Relaxed point defects in Be2GeSiP4 (I-4)

Each is one defect in a periodic cell, named by the atoms that it adds and removes. Nearby atoms may have rearranged, and its site needn't be the most stable one. Unless it was free, the lattice is the bulk crystal's, which may come from another functional.

One P vacancy (Be12Ge6P23Si6, charge +1), loosely relaxed in r2SCAN:
47
Lattice="2.5759 -7.7277 -5.1481 2.5759 7.7277 -5.1481 7.7277 -2.5759 5.1481" pbc="T T T"
Be 5.175 -2.63 -7.668
Be 4.933 2.812 -7.542
P 6.483 -1.29 -6.555
P 3.826 1.38 -6.463
P 3.865 -3.869 -6.366
Be 2.616 -2.582 -5.177
Be 7.728 -2.569 -5.206
Ge 5.172 0.011 -5.157
Ge 10.275 -0.008 -5.17
Be 7.716 2.578 -5.156
Ge 5.148 5.149 -5.126
Ge 5.095 -5.376 -4.938
P 6.515 -3.844 -3.865
P 3.788 -1.323 -3.853
P 8.909 -1.326 -3.855
P 11.698 -3.859 -3.792
P 6.531 1.333 -3.828
P 3.771 3.821 -3.818
Si 5.211 -7.63 -2.67
Be 7.767 -5.116 -2.595
Si 5.178 -2.567 -2.596
Si 10.303 -2.564 -2.59
Be 2.615 0.01 -2.591
Be 7.732 0.003 -2.594
Be 7.724 5.144 -2.58
Si 5.139 2.565 -2.543
P 9.033 -9.09 -1.333
P 6.421 -6.288 -1.34
P 9.083 -3.958 -1.327
P 3.907 -3.943 -1.322
P 1.285 -1.196 -1.335
P 6.444 -1.201 -1.331
P 3.901 1.166 -1.273
P 9.055 1.193 -1.326
P 6.416 3.963 -1.32
Be 10.105 4.943 -0.192
Ge 7.755 -2.577 -0.015
Be 5.203 -0.013 -0.036
Be 10.3 0.016 0.002
Ge 7.73 2.564 -0.008
P 9.095 -6.378 1.255
P 6.342 -3.881 1.291
P 9.131 -1.258 1.309
P 3.98 -1.23 1.276
P 6.364 1.251 1.32
Si 7.711 -5.139 2.563
Si 7.766 0.001 2.577

One P vacancy (Be12Ge6P23Si6, charge -1), loosely relaxed in r2SCAN:
47
Lattice="2.5759 -7.7277 -5.1481 2.5759 7.7277 -5.1481 7.7277 -2.5759 5.1481" pbc="T T T"
Si 7.542 0.12 -7.765
Be 5.192 -2.551 -7.72
Be 5.044 2.704 -7.555
P 3.857 -3.721 -6.522
P 6.526 -1.427 -6.429
P 3.864 1.348 -6.432
Ge 4.838 -5.382 -5.078
Be 7.695 -2.661 -5.116
Ge 5.205 -0.061 -5.14
Ge 10.287 -0.009 -5.149
Be 2.607 2.586 -5.138
P 6.432 -3.949 -3.885
P 11.756 -3.771 -3.846
P 8.921 -1.356 -3.824
P 3.773 -1.34 -3.844
P 6.553 1.323 -3.836
P 3.804 3.838 -3.827
Be 7.689 -5.168 -2.596
Si 5.179 -2.61 -2.612
Si 10.323 -2.576 -2.575
Be 2.626 0.021 -2.602
Be 7.735 -0.006 -2.582
Si 5.163 2.559 -2.546
P 9.069 -9.054 -1.344
P 6.404 -6.382 -1.324
P 3.934 -3.957 -1.291
P 9.046 -3.968 -1.337
P 1.316 -1.188 -1.326
P 6.396 -1.194 -1.324
P 3.877 1.222 -1.311
P 9.084 1.191 -1.324
P 6.437 3.972 -1.313
Be 10.329 -5.155 -0.058
Be 5.195 -5.178 -0.004
Ge 7.74 -2.563 -0.023
Ge 2.626 -2.549 0.042
Be 5.124 0.015 -0.036
Ge 7.767 2.593 -0.014
P 9.158 -6.427 1.289
P 6.368 -3.891 1.311
P 9.117 -1.237 1.302
P 6.346 1.273 1.273
P 3.935 -1.179 1.355
Si 7.749 0.075 2.544
Si 7.763 -5.149 2.568
Be 5.153 -2.549 2.562
Be 7.665 -2.621 4.989

One P vacancy (Be12Ge6P23Si6, charge -2, atomic moments summing to 0.4 μB), loosely relaxed in r2SCAN:
47
Lattice="2.5759 -7.7277 -5.1481 2.5759 7.7277 -5.1481 7.7277 -2.5759 5.1481" pbc="T T T"
Be 5.177 -2.548 -7.724
Be 5.058 2.688 -7.562
P 3.859 -3.746 -6.504
P 6.523 -1.402 -6.449
P 3.853 1.349 -6.438
Be 2.612 -2.583 -5.2
Be 7.702 -2.637 -5.126
Ge 5.201 -0.054 -5.141
Be 2.591 2.586 -5.144
Ge 4.841 -5.435 -5.027
P 6.463 -3.914 -3.883
P 11.77 -3.763 -3.881
P 3.778 -1.342 -3.841
P 8.939 -1.348 -3.832
P 6.557 1.327 -3.834
P 3.795 3.837 -3.834
Si 4.953 -7.546 -2.637
Be 7.689 -5.162 -2.587
Si 5.194 -2.614 -2.613
Si 10.337 -2.587 -2.594
Be 2.616 0.014 -2.603
Be 7.746 -0.004 -2.582
Si 5.15 2.557 -2.55
P 9.068 -9.089 -1.36
P 6.414 -6.385 -1.305
P 3.946 -3.971 -1.297
P 9.061 -3.969 -1.337
P 1.303 -1.175 -1.317
P 6.403 -1.193 -1.319
P 3.877 1.209 -1.317
P 9.071 1.207 -1.316
P 6.425 3.966 -1.324
Ge 7.745 -7.744 -0.02
Be 5.206 -5.174 0.006
Ge 2.615 -2.55 0.021
Ge 7.743 -2.574 -0.025
Be 5.114 0 -0.033
Ge 7.743 2.598 0.015
P 9.162 -6.429 1.297
P 6.371 -3.892 1.323
P 3.905 -1.168 1.342
P 9.106 -1.234 1.301
P 6.308 1.25 1.285
Si 7.778 -5.15 2.581
Be 5.141 -2.543 2.553
Si 7.729 0.069 2.555
Be 7.691 -2.597 5.009

One Be vacancy (Be11Ge6P24Si6, charge -2), loosely relaxed in r2SCAN:
47
Lattice="2.5759 -7.7277 -5.1481 2.5759 7.7277 -5.1481 7.7277 -2.5759 5.1481" pbc="T T T"
Be 5.155 -2.581 -7.724
P 6.47 -1.376 -6.464
P 3.864 1.405 -6.504
P 3.841 -3.78 -6.443
Ge 5.108 0.011 -5.173
Be 2.598 2.556 -5.182
Be 2.604 -7.711 -5.129
Ge 5.138 -5.204 -5.118
Be 7.72 -2.567 -5.146
P 6.536 1.32 -3.859
P 3.754 -6.452 -3.79
P 6.526 -3.828 -3.838
P 11.682 -3.822 -3.826
P 3.782 -1.343 -3.822
P 8.937 -1.326 -3.83
P 3.783 3.836 -3.847
Si 5.135 -7.715 -2.613
Be 7.71 -5.156 -2.581
Be 2.583 -0.009 -2.582
Be 7.739 0.008 -2.592
Si 5.163 2.573 -2.593
Si 5.14 -2.603 -2.526
Si 10.317 -2.561 -2.523
P 3.86 -3.994 -1.369
P 9.041 -9.103 -1.293
P 6.39 -6.347 -1.323
P 9.038 -3.98 -1.315
P 1.258 -1.19 -1.308
P 6.431 -1.185 -1.32
P 3.916 1.195 -1.325
P 9.061 1.206 -1.328
P 6.406 3.961 -1.309
Ge 7.736 -7.677 0.025
Be 10.275 -5.175 0.026
Be 5.132 -5.118 -0.035
Ge 2.627 -2.596 -0.039
Ge 7.727 -2.586 0.001
Be 5.165 -0.006 -0.008
Ge 7.741 2.576 -0.002
P 6.326 -3.883 1.323
P 3.965 -1.251 1.314
P 9.115 -1.248 1.307
P 6.356 1.25 1.319
P 9.116 -6.429 1.357
Si 7.75 -5.15 2.53
Be 5.15 -2.557 2.575
Si 7.734 -0.009 2.592

One Be vacancy (Be11Ge6P24Si6, charge -1, atomic moments summing to 0.6 μB), loosely relaxed in r2SCAN:
47
Lattice="2.5759 -7.7277 -5.1481 2.5759 7.7277 -5.1481 7.7277 -2.5759 5.1481" pbc="T T T"
Be 5.154 0.009 -10.282
Be 5.164 -2.578 -7.733
P 3.855 -3.774 -6.459
P 6.467 -1.38 -6.46
P 3.875 1.412 -6.523
Ge 5.113 0.019 -5.172
Be 2.601 2.548 -5.173
Ge 5.149 -5.184 -5.128
Be 2.586 -2.585 -5.136
Be 7.721 -2.573 -5.139
Ge 10.306 0.014 -5.127
P 6.534 1.322 -3.855
P 3.752 -6.461 -3.832
P 6.527 -3.828 -3.832
P 11.682 -3.826 -3.827
P 3.788 -1.329 -3.825
P 8.929 -1.333 -3.821
P 3.785 3.826 -3.847
Si 5.126 -7.711 -2.585
Be 7.711 -5.162 -2.577
Be 2.582 -0.008 -2.579
Be 7.734 0.006 -2.586
Si 5.162 2.574 -2.579
Si 5.144 -2.593 -2.527
Si 10.322 -2.569 -2.518
P 3.838 -3.979 -1.388
P 9.045 -9.109 -1.314
P 6.392 -6.338 -1.312
P 9.031 -3.987 -1.316
P 1.267 -1.184 -1.3
P 6.426 -1.181 -1.315
P 3.91 1.188 -1.324
P 9.049 1.191 -1.311
P 6.41 3.964 -1.309
Be 5.118 -5.127 -0.028
Ge 2.621 -2.59 -0.016
Ge 7.731 -2.583 -0.003
Be 5.161 0.002 0
Ge 7.733 2.577 0.006
P 9.116 -6.393 1.304
P 6.339 -3.899 1.307
P 9.116 -1.254 1.307
P 3.964 -1.241 1.316
P 6.354 1.249 1.32
Si 7.746 -5.162 2.583
Be 5.15 -2.567 2.578
Si 7.741 -0.002 2.584

One Si vacancy (Be12Ge6P24Si5, charge -4), loosely relaxed in r2SCAN:
47
Lattice="2.5759 -7.7277 -5.1481 2.5759 7.7277 -5.1481 7.7277 -2.5759 5.1481" pbc="T T T"
Be 5.148 -0.001 -10.291
Be 5.197 -2.622 -7.782
Si 7.717 -0.034 -7.722
Be 5.137 2.572 -7.699
P 3.848 -3.776 -6.45
P 6.48 -1.421 -6.468
P 3.844 1.378 -6.407
Ge 5.198 -5.259 -5.211
Be 2.593 -2.571 -5.151
Be 7.804 -2.618 -5.192
Ge 5.281 0.04 -5.087
Ge 10.29 -0.01 -5.15
Be 7.684 2.503 -5.12
Be 2.595 2.667 -5.126
Ge 5.032 5.103 -5.077
P 6.516 -3.841 -3.856
P 3.752 -6.47 -3.804
P 11.71 -3.85 -3.807
P 3.793 -1.308 -3.839
P 8.937 -1.339 -3.805
P 6.511 1.358 -3.756
P 3.825 3.756 -3.755
Be 7.729 -5.157 -2.605
Si 5.14 -2.594 -2.571
Si 10.355 -2.572 -2.562
Be 7.717 0.023 -2.636
Si 10.279 2.59 -2.558
Be 2.609 0.041 -2.541
Be 7.667 5.123 -2.52
P 3.95 1.264 -1.403
P 6.348 3.886 -1.384
P 9.048 -9.106 -1.323
P 6.408 -6.343 -1.328
P 3.868 -3.947 -1.287
P 9.048 -3.949 -1.315
P 1.256 -1.167 -1.342
P 6.396 -1.187 -1.322
P 9.027 1.197 -1.321
Ge 7.689 2.67 -0.066
Ge 7.709 -2.564 0.011
Be 5.066 0.028 -0.049
P 9.099 -6.396 1.315
P 6.32 -3.907 1.311
P 3.94 -1.266 1.299
P 9.119 -1.228 1.302
P 6.357 1.261 1.286
Si 7.733 0.024 2.568

One Si vacancy (Be12Ge6P24Si5, charge -2, atomic moments summing to 1.1 μB), loosely relaxed in r2SCAN:
47
Lattice="2.5759 -7.7277 -5.1481 2.5759 7.7277 -5.1481 7.7277 -2.5759 5.1481" pbc="T T T"
Be 5.19 -2.6 -7.726
Si 7.728 -0.007 -7.719
P 3.847 -3.772 -6.46
P 6.499 -1.402 -6.457
P 3.849 1.373 -6.442
Ge 5.203 -5.194 -5.201
Be 2.584 -2.583 -5.155
Be 7.807 -2.597 -5.186
Be 2.577 -7.722 -5.144
Ge 5.217 0.01 -5.113
Ge 10.293 -0.002 -5.146
Be 2.584 2.588 -5.143
Be 7.674 2.555 -5.109
Ge 5.103 5.115 -5.098
P 6.544 -3.826 -3.858
P 3.782 -6.464 -3.836
P 11.717 -3.841 -3.817
P 3.777 -1.331 -3.843
P 8.924 -1.316 -3.812
P 6.477 1.346 -3.774
P 3.763 3.78 -3.817
Be 2.575 -5.153 -2.576
Be 7.723 -5.155 -2.592
Si 5.151 -2.591 -2.577
Si 10.334 -2.576 -2.567
Be 2.578 -0.005 -2.573
Be 7.702 0.03 -2.57
Si 10.282 2.577 -2.563
Be 7.685 5.143 -2.521
P 3.909 1.177 -1.381
P 6.342 3.888 -1.395
P 9.049 -9.1 -1.318
P 6.394 -6.332 -1.301
P 3.882 -3.953 -1.303
P 9.053 -3.963 -1.318
P 1.251 -1.192 -1.312
P 6.409 -1.203 -1.31
P 9.03 1.211 -1.298
Ge 7.689 2.681 -0.057
Ge 7.716 -2.595 0.008
Be 5.146 0.031 -0.03
P 9.103 -6.399 1.315
P 6.318 -3.896 1.331
P 9.102 -1.257 1.303
P 3.953 -1.241 1.299
P 6.367 1.277 1.296
Si 7.731 0.014 2.568

One Si vacancy (Be12Ge6P24Si5, charge -3, atomic moments summing to 0.6 μB), loosely relaxed in r2SCAN:
47
Lattice="2.5759 -7.7277 -5.1481 2.5759 7.7277 -5.1481 7.7277 -2.5759 5.1481" pbc="T T T"
Be 5.149 -0.003 -10.28
Be 5.211 -2.639 -7.731
Si 7.723 -0.025 -7.715
Be 5.139 2.572 -7.713
P 6.495 -1.418 -6.453
P 3.849 -3.784 -6.444
P 3.84 1.37 -6.435
Ge 5.201 -5.257 -5.2
Be 2.59 -2.572 -5.151
Be 7.8 -2.615 -5.178
Ge 5.234 0.019 -5.113
Ge 10.293 -0.012 -5.149
Be 7.695 2.543 -5.139
Be 2.589 2.61 -5.136
Ge 5.087 5.119 -5.111
P 6.523 -3.842 -3.857
P 3.759 -6.474 -3.803
P 11.722 -3.869 -3.807
P 3.779 -1.308 -3.835
P 8.917 -1.32 -3.808
P 6.496 1.381 -3.815
P 3.819 3.755 -3.815
Be 7.727 -5.154 -2.599
Si 5.149 -2.585 -2.587
Si 10.338 -2.583 -2.569
Be 7.683 0.053 -2.586
Si 10.282 2.585 -2.563
Be 2.605 0.029 -2.522
Be 7.682 5.132 -2.515
P 3.943 1.267 -1.404
P 6.364 3.901 -1.378
P 9.053 -9.106 -1.318
P 6.41 -6.343 -1.319
P 9.046 -3.953 -1.314
P 3.883 -3.947 -1.314
P 1.248 -1.177 -1.326
P 6.387 -1.185 -1.315
P 9.026 1.207 -1.306
Ge 7.712 -2.564 0.007
Be 5.066 0.033 -0.041
Ge 7.681 2.664 -0.049
P 9.1 -6.398 1.312
P 6.325 -3.894 1.316
P 3.948 -1.26 1.307
P 9.115 -1.246 1.311
P 6.352 1.258 1.294
Si 7.734 0.018 2.57

One Si vacancy (Be12Ge6P24Si5, charge -1, atomic moments summing to 1.6 μB), loosely relaxed in r2SCAN:
47
Lattice="2.5759 -7.7277 -5.1481 2.5759 7.7277 -5.1481 7.7277 -2.5759 5.1481" pbc="T T T"
Be 5.163 -2.592 -7.718
Si 7.722 -0.009 -7.722
Be 5.147 2.577 -7.722
P 3.833 -3.777 -6.451
P 6.471 -1.391 -6.463
P 3.842 1.379 -6.447
Ge 5.174 -5.188 -5.172
Be 7.719 -2.602 -5.166
Be 2.581 -2.578 -5.148
Ge 5.196 0.022 -5.11
Ge 10.294 -0.004 -5.149
Be 2.601 2.589 -5.129
Be 7.702 2.568 -5.141
Ge 5.114 5.129 -5.115
P 3.763 -6.475 -3.831
P 6.52 -3.834 -3.835
P 11.686 -3.84 -3.848
P 3.776 -1.32 -3.836
P 8.92 -1.34 -3.838
P 6.561 1.321 -3.815
P 3.773 3.822 -3.804
Be 7.722 -5.154 -2.585
Si 5.145 -2.577 -2.567
Si 10.319 -2.582 -2.563
Be 2.602 0.021 -2.58
Be 7.721 0.005 -2.569
Be 7.698 5.132 -2.592
P 9.035 -9.12 -1.317
P 6.402 -6.345 -1.312
P 3.882 -3.952 -1.307
P 9.049 -3.967 -1.314
P 1.263 -1.178 -1.316
P 6.411 -1.196 -1.305
P 3.921 1.21 -1.336
P 9.051 1.2 -1.307
P 6.372 3.939 -1.349
Ge 7.73 -2.58 0.002
Be 5.154 0.026 -0.018
Ge 7.697 2.599 -0.036
Be 10.302 5.148 -0.004
P 9.103 -6.402 1.313
P 6.341 -3.901 1.307
P 3.95 -1.239 1.292
P 9.111 -1.249 1.307
P 6.354 1.256 1.314
Si 7.724 -5.143 2.579
Si 7.731 -0.002 2.575

One Ge vacancy (Be12Ge5P24Si6, charge -4), loosely relaxed in r2SCAN:
47
Lattice="2.5759 -7.7277 -5.1481 2.5759 7.7277 -5.1481 7.7277 -2.5759 5.1481" pbc="T T T"
Be 5.15 -0.008 -10.284
Be 5.232 -2.533 -7.71
Si 7.691 -0.107 -7.669
Be 5.089 2.524 -7.687
P 3.85 -3.756 -6.458
P 6.407 -1.295 -6.414
P 3.868 1.312 -6.398
Be 7.663 -2.523 -5.207
Be 2.624 2.553 -5.203
Ge 5.169 5.111 -5.152
Ge 5.165 -5.173 -5.146
Be 2.609 -2.524 -5.113
Ge 10.268 -0.001 -5.136
Be 7.679 2.502 -5.092
P 3.852 -1.263 -3.896
P 8.876 -1.33 -3.851
P 6.439 1.231 -3.899
P 3.785 -6.5 -3.814
P 6.511 -3.808 -3.834
P 11.67 -3.804 -3.81
P 3.78 3.809 -3.83
Be 7.714 -5.136 -2.58
Si 5.049 -2.543 -2.619
Be 2.619 -0.069 -2.616
Be 7.692 0.056 -2.621
Si 5.248 2.527 -2.641
Si 10.316 2.562 -2.57
Be 7.718 5.144 -2.584
Si 10.328 -2.458 -2.524
P 9.048 -9.104 -1.315
P 6.396 -6.358 -1.328
P 3.907 -4.005 -1.306
P 9.062 -3.943 -1.33
P 1.26 -1.196 -1.302
P 6.404 -1.206 -1.34
P 3.912 1.2 -1.344
P 9.058 1.186 -1.3
P 6.373 3.985 -1.293
Ge 7.722 -2.582 -0.013
Be 5.165 -0.003 -0.037
Ge 7.74 2.617 -0.018
P 9.125 -6.397 1.29
P 6.345 -3.927 1.313
P 9.121 -1.257 1.306
P 3.985 -1.246 1.279
P 6.359 1.261 1.305
Si 7.75 0.004 2.574

One Ge vacancy (Be12Ge5P24Si6, charge -2, atomic moments summing to 1 μB), loosely relaxed in r2SCAN:
47
Lattice="2.5759 -7.7277 -5.1481 2.5759 7.7277 -5.1481 7.7277 -2.5759 5.1481" pbc="T T T"
Be 5.185 -2.552 -7.743
Si 7.7 -0.055 -7.705
Be 5.125 2.546 -7.723
P 3.849 -3.753 -6.47
P 6.409 -1.329 -6.475
P 3.882 1.317 -6.465
Be 7.662 -2.507 -5.17
Be 2.633 2.512 -5.162
Ge 5.155 5.119 -5.153
Ge 5.164 -5.143 -5.144
Be 2.648 -2.497 -5.146
Be 7.645 2.478 -5.118
P 3.78 -6.478 -3.838
P 6.533 -3.805 -3.83
P 11.675 -3.822 -3.846
P 8.901 -1.309 -3.849
P 3.861 -1.237 -3.838
P 6.41 1.206 -3.847
P 3.774 3.804 -3.836
Be 7.721 -5.14 -2.573
Si 5.119 -2.549 -2.581
Si 10.322 -2.519 -2.569
Be 2.612 -0.014 -2.578
Be 7.699 0.017 -2.592
Si 5.194 2.54 -2.601
Si 10.316 2.559 -2.571
Be 7.716 5.145 -2.585
P 9.047 -9.105 -1.323
P 6.391 -6.349 -1.324
P 3.893 -3.985 -1.32
P 9.061 -3.946 -1.323
P 1.264 -1.198 -1.31
P 6.418 -1.205 -1.301
P 3.904 1.208 -1.305
P 9.066 1.16 -1.314
P 6.372 3.988 -1.308
Ge 7.719 -7.715 -0.005
Ge 7.716 -2.601 0.012
Be 5.158 -0.001 -0.012
Ge 7.73 2.59 -0.024
P 9.141 -6.376 1.29
P 6.323 -3.948 1.318
P 3.967 -1.257 1.289
P 9.113 -1.266 1.319
P 6.351 1.261 1.31
Si 7.74 0.007 2.574
Be 7.728 -2.575 5.143

One Ge vacancy (Be12Ge5P24Si6, charge -3, atomic moments summing to 0.5 μB), loosely relaxed in r2SCAN:
47
Lattice="2.5759 -7.7277 -5.1481 2.5759 7.7277 -5.1481 7.7277 -2.5759 5.1481" pbc="T T T"
Be 5.19 -2.554 -7.73
Si 7.693 -0.056 -7.695
Be 5.127 2.552 -7.717
P 3.844 -3.758 -6.459
P 6.395 -1.318 -6.46
P 3.895 1.328 -6.46
Ge 5.179 -5.16 -5.161
Be 7.65 -2.511 -5.155
Be 2.645 2.524 -5.155
Ge 5.159 5.113 -5.154
Be 2.618 -2.529 -5.106
Ge 10.274 0.001 -5.142
Be 7.676 2.515 -5.083
Be 2.576 7.723 -5.148
P 3.867 -1.265 -3.901
P 6.436 1.244 -3.895
P 3.784 -6.478 -3.842
P 6.511 -3.81 -3.822
P 11.675 -3.82 -3.836
P 8.885 -1.314 -3.831
P 3.789 3.808 -3.819
Be 7.716 -5.139 -2.575
Si 5.051 -2.542 -2.611
Be 2.631 -0.071 -2.612
Be 7.679 0.051 -2.604
Si 5.246 2.531 -2.625
Si 10.314 2.561 -2.569
Be 7.713 5.148 -2.578
Si 10.323 -2.514 -2.549
P 9.047 -9.105 -1.318
P 6.39 -6.348 -1.318
P 3.91 -3.997 -1.301
P 9.059 -3.953 -1.317
P 1.261 -1.197 -1.307
P 6.399 -1.21 -1.328
P 3.916 1.197 -1.341
P 9.07 1.164 -1.302
P 6.363 4 -1.288
Ge 7.723 -2.579 -0.004
Be 5.156 -0.004 -0.025
Ge 7.727 2.597 -0.02
P 9.118 -6.394 1.287
P 6.344 -3.921 1.318
P 3.966 -1.251 1.29
P 9.125 -1.266 1.319
P 6.352 1.257 1.309
Si 7.748 0.004 2.573

One Ge vacancy (Be12Ge5P24Si6, charge -1, atomic moments summing to 1.5 μB), loosely relaxed in r2SCAN:
47
Lattice="2.5759 -7.7277 -5.1481 2.5759 7.7277 -5.1481 7.7277 -2.5759 5.1481" pbc="T T T"
Be 5.158 -2.548 -7.722
Si 7.715 -0.033 -7.7
Be 5.149 2.543 -7.709
P 3.838 -3.769 -6.469
P 6.469 -1.38 -6.458
P 3.855 1.37 -6.432
Be 2.607 -2.553 -5.157
Ge 10.295 0 -5.151
Be 7.696 2.542 -5.169
Ge 5.156 5.134 -5.156
Ge 5.159 -5.152 -5.15
Be 7.705 -2.547 -5.137
Be 2.59 2.551 -5.145
P 3.795 -1.299 -3.851
P 6.495 1.299 -3.863
P 3.781 -6.483 -3.834
P 6.534 -3.823 -3.834
P 11.679 -3.818 -3.841
P 8.92 -1.318 -3.826
P 3.764 3.828 -3.835
Be 7.725 -5.149 -2.582
Si 5.136 -2.55 -2.597
Be 2.599 -0.003 -2.597
Be 7.698 -0.004 -2.599
Si 5.162 2.558 -2.603
Si 10.331 -2.543 -2.538
P 9.045 -9.114 -1.317
P 6.409 -6.345 -1.323
P 3.896 -3.96 -1.332
P 9.051 -3.964 -1.322
P 1.265 -1.196 -1.318
P 6.41 -1.198 -1.309
P 3.896 1.199 -1.321
P 9.045 1.178 -1.327
P 6.39 3.969 -1.323
Ge 7.722 -2.595 -0.006
Be 0.004 -0.001 -0.005
Be 5.148 -0.001 -0.016
Ge 7.724 2.583 -0.008
P 9.124 -6.407 1.309
P 6.335 -3.924 1.316
P 3.962 -1.255 1.298
P 9.099 -1.261 1.315
P 6.344 1.252 1.309
Si 7.737 -5.163 2.572
Be 5.142 -2.579 2.562
Si 7.727 0 2.575

One interstitial P atom (Be12Ge6P25Si6, charge +1), loosely relaxed in r2SCAN:
49
Lattice="2.5759 -7.7277 -5.1481 2.5759 7.7277 -5.1481 7.7277 -2.5759 5.1481" pbc="T T T"
P 4.125 -3.126 -8.137
Be 6.025 -2.697 -7.734
P 6.621 -1.272 -6.405
P 3.815 1.414 -6.447
P 3.438 -3.879 -6.244
Ge 5.139 -5.135 -5.162
Ge 5.117 -0.004 -5.162
Be 7.764 -2.576 -5.149
Ge 10.271 -0.017 -5.145
Be 2.587 7.674 -5.122
P 4.056 3.695 -4.044
P 6.542 -3.799 -3.887
P 11.439 -3.752 -3.859
P 6.591 1.246 -3.873
P 3.764 -6.483 -3.839
P 3.74 -1.307 -3.835
P 8.88 -1.304 -3.813
Si 5.22 -7.674 -2.6
Be 2.567 -5.149 -2.59
Be 7.703 -5.109 -2.596
Si 5.173 -2.556 -2.623
Be 2.513 0.007 -2.594
Be 7.714 -0.017 -2.563
Si 5.226 2.49 -2.639
Be 7.667 5.114 -2.602
Si 10.205 -2.5 -2.489
Si 10.242 2.568 -2.548
P 3.963 -3.975 -1.405
P 3.841 1.219 -1.383
P 6.332 3.952 -1.39
P 8.946 -9.234 -1.272
P 6.445 -6.308 -1.323
P 8.967 -3.918 -1.286
P 1.241 -1.213 -1.311
P 6.364 -1.164 -1.315
P 8.996 1.206 -1.284
Ge 2.71 -2.556 -0.126
Ge 7.571 2.561 -0.06
Be 5.156 -5.163 -0.029
Ge 7.652 -2.545 0.023
Be 5.082 0.034 -0.045
Be 10.252 0.03 0.018
Be 10.127 -5.06 0.118
P 6.303 -3.908 1.32
P 3.979 -1.242 1.281
P 9.05 -1.232 1.334
P 6.23 1.254 1.311
P 9.041 -6.418 1.359
Si 7.551 -0.088 2.588

One interstitial P atom (Be12Ge6P25Si6, charge +3), loosely relaxed in r2SCAN:
49
Lattice="2.5759 -7.7277 -5.1481 2.5759 7.7277 -5.1481 7.7277 -2.5759 5.1481" pbc="T T T"
Be 5.169 -2.454 -7.627
P 3.903 1.336 -6.512
P 3.789 -3.826 -6.414
P 6.505 -1.352 -6.425
Be 2.664 2.448 -5.291
Ge 5.177 -5.18 -5.108
Be 7.713 -2.57 -5.123
Ge 5.175 -0.004 -5.11
Ge 10.261 0.013 -5.132
P 11.656 -3.804 -3.867
P 3.901 3.807 -3.863
P 3.763 -6.482 -3.835
P 6.53 -3.819 -3.832
P 3.769 -1.316 -3.838
P 8.911 -1.324 -3.817
P 6.573 1.336 -3.82
Si 5.159 -7.709 -2.575
Be 2.596 -5.134 -2.613
Be 7.694 -5.139 -2.57
Si 5.146 -2.575 -2.578
Si 10.273 -2.576 -2.557
Be 2.622 -0.002 -2.574
Be 7.715 -0.045 -2.559
Si 5.184 2.495 -2.505
P 6.348 4.021 -1.351
P 8.957 -9.162 -1.264
P 6.393 -6.329 -1.306
P 3.891 -3.965 -1.329
P 9.03 -3.96 -1.316
P 6.379 -1.177 -1.311
P 1.239 -1.147 -1.348
P 3.886 1.17 -1.29
P 9.039 1.233 -1.326
Ge 7.682 -2.584 -0.056
Ge 2.624 -2.481 -0.105
Be 5.149 -5.128 -0.01
Be 10.276 -5.09 0.005
Be 0.007 0.013 -0.011
Be 5.14 -0.013 0.006
Ge 7.62 2.642 -0.039
P 9.125 -6.417 1.285
P 6.343 -3.887 1.32
P 3.949 -1.25 1.319
P 9.434 1.181 1.292
P 6.298 1.265 1.321
P 9.058 -1.28 1.374
Si 7.772 -5.131 2.528
Be 5.128 -2.582 2.543
Si 7.589 -0.046 2.653

One interstitial P atom (Be12Ge6P25Si6, charge -1), loosely relaxed in r2SCAN:
49
Lattice="2.5759 -7.7277 -5.1481 2.5759 7.7277 -5.1481 7.7277 -2.5759 5.1481" pbc="T T T"
Be 5.148 -2.628 -7.737
P 6.459 -1.383 -6.489
P 3.834 1.399 -6.493
P 3.893 -3.816 -6.418
Be 7.733 -2.551 -5.199
Ge 5.145 0.007 -5.177
Ge 5.22 -5.189 -5.143
Be 2.595 7.638 -5.081
P 8.458 -5.984 -4.14
P 3.8 -1.393 -3.896
P 6.54 1.334 -3.871
P 3.775 3.829 -3.876
P 3.805 -6.493 -3.829
P 11.665 -3.89 -3.809
P 6.571 -3.812 -3.843
P 8.928 -1.325 -3.845
Si 5.178 -2.59 -2.65
Si 5.181 -7.736 -2.58
Be 2.601 -5.154 -2.6
Si 10.307 -2.59 -2.581
Be 2.667 -0.2 -2.586
Be 7.72 0.004 -2.608
Si 5.15 2.593 -2.629
Si 10.293 2.559 -2.584
Be 7.665 -5.042 -2.474
P 6.391 4.1 -1.48
P 6.398 -1.201 -1.383
P 3.853 1.178 -1.445
P 6.432 -6.368 -1.291
P 3.93 -3.965 -1.35
P 9.064 -3.953 -1.305
P 1.273 -1.235 -1.307
P 8.987 1.205 -1.29
P 9.088 -9.217 -1.217
Be 5.091 0.056 -0.125
Ge 7.629 2.723 -0.101
Ge 7.777 -7.757 0.009
Be 10.305 -5.19 -0.041
Be 5.176 -5.141 -0.016
Ge 2.616 -2.588 -0.012
Ge 7.77 -2.509 0.014
Be 10.292 -0.015 0
P 7.236 0.131 0.939
P 9.129 -6.406 1.309
P 6.38 -3.872 1.288
P 3.993 -1.187 1.251
P 9.386 -1.457 1.354
Be 5.206 -2.496 2.479
Si 8.05 -0.32 2.8
